Relaxed structures from a DFT study of interstitial O in a stack of monoclinic HfO2(001) between TaN(001) electrodes

They can include metastable forms and reference structures, such as a clean host or a free molecule. Learned potentials proposed many of the starting structures, and made any amorphous part.

A periodic cell (Hf60N65O121Ta65), relaxed in r2SCAN:
311
Lattice="11.465 0 0 0.1213 11.555 0 -0.4724 -0.1275 27.6599" pbc="T T T"
N 3.845 3.554 0.018
Ta 7.617 6.777 0.05
N 7.359 9.009 0.003
Ta 2.673 10.205 0.028
Ta 6.732 11.196 0.001
Ta 11.335 0.102 0.077
Ta 8.785 2.328 0.055
Ta 1.743 3.245 0.1
Ta 5.953 3.797 0.114
Ta 10.226 4.683 0.14
N 0.942 5.228 0.145
Ta 0.95 7.433 0.121
Ta 9.68 9.309 0.112
N 9.254 11.518 0.102
N 8.084 4.423 0.177
Ta 3.14 5.755 0.218
N 3.082 7.949 0.233
Ta 6.173 1.678 1.978
Ta 5.789 6.419 2.03
Ta 9.924 7.329 2.034
Ta 0.28 9.739 2.025
Ta 4.608 10.73 2.041
N 11.383 0.484 2.144
Ta 10.676 2.66 2.066
N 6.909 11.105 2.142
Ta 9.213 0.08 2.235
Ta 2.143 0.687 2.171
N 8.37 2.046 2.192
N 1.446 3.016 2.202
Ta 3.591 3.709 2.209
N 5.976 3.986 2.234
N 10.333 4.964 2.221
N 3.871 5.822 2.244
N 7.939 6.592 2.173
N 5.149 8.537 2.163
Ta 7.399 8.822 2.197
N 2.471 9.974 2.173
N 4.094 1.448 2.322
Ta 8.193 4.198 2.348
Ta 1.136 5.28 2.3
N 0.574 7.542 2.281
Ta 2.745 7.677 2.269
N 9.513 9.508 2.313
N 4.648 10.508 4.231
Ta 11.103 0.407 4.319
N 1.908 1.001 4.338
N 6.322 1.792 4.3
N 10.886 2.579 4.324
Ta 10.102 4.526 4.295
N 8.043 4.998 4.301
N 0.634 5.149 4.34
Ta 7.763 7.008 4.303
N 9.974 7.318 4.298
N 7.458 9.244 4.265
N 0.435 9.742 4.257
Ta 2.551 10.368 4.311
N 8.785 0.045 4.432
Ta 8.534 2.183 4.407
Ta 1.702 3.268 4.361
N 3.91 3.524 4.353
Ta 6.18 3.921 4.357
Ta 3.358 5.782 4.378
N 5.589 6.232 4.356
Ta 0.735 7.318 4.436
N 3.018 8.05 4.352
Ta 5.349 8.406 4.356
Ta 9.731 9.602 4.414
Ta 6.683 11.207 4.45
Ta 4.191 1.195 4.526
Ta 8.148 4.292 6.291
N 10.328 4.696 6.401
Ta 1.029 5.202 6.439
N 7.987 6.665 6.436
Ta 2.67 7.791 6.444
N 0.56 7.986 6.45
Ta 7.245 8.787 6.358
N 0.022 0.662 6.475
Ta 2.246 0.795 6.519
N 1.432 3.027 6.496
Ta 3.565 3.866 6.509
N 5.953 4.031 6.534
Ta 10.127 6.905 6.475
N 4.998 8.466 6.487
N 9.501 9.318 6.515
Ta 0.21 10.034 6.469
N 2.48 10.11 6.471
Ta 4.691 10.621 6.498
N 7.054 11.003 6.532
Ta 6.245 1.575 6.602
N 4.131 1.857 6.62
N 8.331 2.185 6.63
Ta 10.542 2.529 6.552
N 3.763 6.003 6.551
Ta 5.78 6.334 6.638
Ta 9.053 0.03 6.651
N 8.146 4.432 8.491
Ta 10.204 4.961 8.505
Ta 0.614 7.275 8.469
Ta 11.174 0.447 8.571
Ta 4.27 0.863 8.591
Ta 1.883 3.191 8.596
Ta 6.018 4.214 8.649
Ta 2.958 5.907 8.56
Ta 7.686 6.596 8.609
N 9.853 7.134 8.62
N 2.676 8.082 8.576
Ta 5.391 8.337 8.586
N 7.383 8.839 8.566
Ta 9.558 9.439 8.605
N 0.105 9.706 8.629
Ta 2.093 10.197 8.598
N 4.795 10.362 8.601
Ta 6.954 11.092 8.641
N 2.031 0.939 8.672
Ta 8.462 1.939 8.734
N 3.822 3.851 8.659
N 0.919 5.082 8.745
N 10.543 2.709 8.761
N 6.265 1.761 8.87
N 5.423 6.206 8.965
N 9.136 11.504 8.997
O 0.268 7.344 10.462
O 0.004 1.214 10.645
O 10.056 4.999 10.568
O 5.322 8.23 10.648
O 4.087 0.007 10.69
O 2.316 3.064 10.684
O 6.382 4.202 10.745
O 9.416 8.9 10.655
O 1.566 9.94 10.733
O 6.862 10.747 10.679
O 2.833 6.354 10.753
O 7.773 6.656 10.849
Hf 10.486 3.049 10.948
Hf 5.82 6.231 11.147
Hf 9.876 6.897 11.339
Hf 3.435 1.629 11.54
Hf 5.088 9.98 11.597
Hf 7.2 2.593 11.684
Hf 1.687 8.078 11.665
Hf 8.422 10.144 11.81
Hf 2.516 4.729 11.864
Hf 0.572 11.336 11.89
O 5.248 2.151 12.176
O 0.564 4.407 12.25
O 10.047 11.181 12.27
O 3.41 9.002 12.36
O 9.195 2.797 12.611
O 2.211 0.488 12.748
O 4.471 5.061 12.652
O -0.045 7.444 12.823
O 6.75 9.65 12.945
O 7.612 0.62 13.011
O 9.751 5.566 13.131
O 5.734 7.177 13.088
O 3.008 2.979 13.204
O 9.06 8.462 13.249
O 0.982 9.677 13.193
O 6.923 3.678 13.444
O 2.219 6.207 13.399
O -0.021 1.252 13.54
O 4.671 10.93 13.455
Hf 0.193 5.559 13.929
Hf 9.454 0.958 13.966
Hf 4.932 3.301 13.995
Hf 2.835 10.17 14.052
Hf 7.255 7.94 14.152
Hf 8.65 4.312 14.333
Hf 4.105 6.569 14.292
Hf 1.651 1.95 14.446
Hf 10.908 8.839 14.37
Hf 6.417 11.289 14.438
O 0.819 3.786 14.844
O 7.745 6.099 14.812
O 10.031 10.678 14.797
O 5.466 1.56 14.886
O 3.306 8.407 14.872
O 9.516 2.587 15.327
O 4.982 4.931 15.312
O 2.614 0.289 15.391
O 0.348 7.206 15.38
O 7.278 9.567 15.438
O 7.988 0.53 15.669
O 3.443 2.841 15.738
O 10.293 5.108 15.659
O 5.765 7.468 15.712
O 1.226 9.736 15.683
O 2.973 6.214 16.118
O 9.787 8.512 16.138
O 7.528 3.936 16.177
O 5.271 10.879 16.19
O 0.656 1.64 16.265
Hf 11.203 3.449 16.628
Hf 6.632 5.743 16.622
Hf 2.082 8.04 16.588
Hf 8.988 10.394 16.625
Hf 4.303 1.17 16.665
Hf 8.022 2.17 17.038
Hf 3.454 4.482 17.041
Hf 10.354 6.74 17.012
Hf 1.278 11.364 17.034
Hf 5.807 9.099 17.059
O 8.351 6.412 17.434
O 10.731 11.116 17.376
O 6.047 1.767 17.52
O 1.475 4.103 17.479
O 3.81 8.719 17.459
O 3.025 0.115 18.007
O 9.919 2.409 18.011
O 5.354 4.732 17.999
O 0.784 7.029 17.957
O 7.695 9.36 17.981
O 1.532 9.491 18.237
O 8.334 0.275 18.27
O 10.656 4.862 18.28
O 6.106 7.186 18.341
O 3.788 2.586 18.376
O 3.095 5.529 18.846
O 9.99 7.705 18.849
O 0.781 0.826 18.938
O 7.664 3.204 18.88
O 5.431 10.17 18.857
Hf 10.241 0.522 19.243
Hf 3.424 9.793 19.211
Hf 5.667 2.865 19.327
Hf 1.082 5.186 19.271
Hf 7.994 7.439 19.26
Hf 0.268 8.452 19.598
Hf 7.167 10.85 19.625
Hf 2.491 1.617 19.73
Hf 9.419 3.846 19.683
Hf 4.826 6.148 19.704
O 10.596 10.145 19.836
O 8.486 5.641 20.108
O 3.99 7.998 20.089
O 6.229 1.14 20.226
O 1.595 3.446 20.195
O 1.204 6.82 20.531
O 8.005 9.14 20.51
O 3.41 -0.091 20.602
O 10.303 2.165 20.668
O 5.725 4.484 20.662
O 1.963 9.383 20.756
O 8.73 0.124 20.87
O 11.003 4.753 20.899
O 6.54 7.007 21.019
O 4.211 2.468 21.074
O 3.65 5.778 21.5
O 10.705 8.125 21.513
O 6.119 10.562 21.486
O 1.527 1.341 21.556
O 8.278 3.451 21.615
Hf 2.76 7.632 21.784
Hf 9.725 9.868 21.76
Hf 0.445 3.081 21.94
Hf 7.4 5.257 21.911
Hf 5.124 0.827 22.041
O 0.046 10.888 22.12
Hf 2.136 10.998 22.128
Hf 6.455 8.752 22.17
Hf 8.723 1.588 22.281
Hf 10.836 6.288 22.448
Hf 4.212 4.137 22.506
O 4.524 8.185 22.757
O 8.898 6.014 22.977
O 8.317 8.912 22.989
O 6.842 1.373 23.094
O 2.261 3.43 23.068
O 1.502 6.704 23.204
O 4.006 11.187 23.196
O 5.925 5.04 23.294
O 2.284 9.131 23.253
O 10.455 2.019 23.361
O -0.001 4.515 23.381
O 9.175 11.304 23.437
O 4.541 2.224 23.736
Hf -0.383 -0.051 24.078
O 1.584 0.437 24.051
O 6.159 9.463 24.093
O 10.813 7.085 24.323
O 3.589 5.08 24.369
Hf 4.101 9.395 24.416
O 11.146 9.623 24.431
Hf 1.594 5.023 24.573
Hf 2.732 1.878 24.729
Hf 1.052 8.276 24.718
Hf 7.967 10.116 24.659
Hf 6.126 1.842 25.233
Hf 5.311 5.791 25.342
Hf 10.193 2.732 25.538
O 1.234 3.124 25.528
Hf 9.218 6.694 25.462
O 8.22 2.236 25.562
O 7.219 6.417 25.566
O 4.569 7.773 25.554
O 6.765 11.399 25.625
O 5.723 3.789 25.725
O 9.841 4.733 25.677
O 8.919 8.811 25.719
O 2.409 9.541 25.671
O 10.643 0.659 25.816
O 1.475 6.564 25.903
N -0.001 9.397 27.404
N 6.083 1.643 27.467
N 5.01 5.86 27.51
N 4.312 10.414 27.469
N 1.548 0.731 27.643
Ta 3.79 1.173 27.596
N 10.547 2.504 27.59
N 9.467 6.844 27.555
Ta 4.824 8.105 27.656
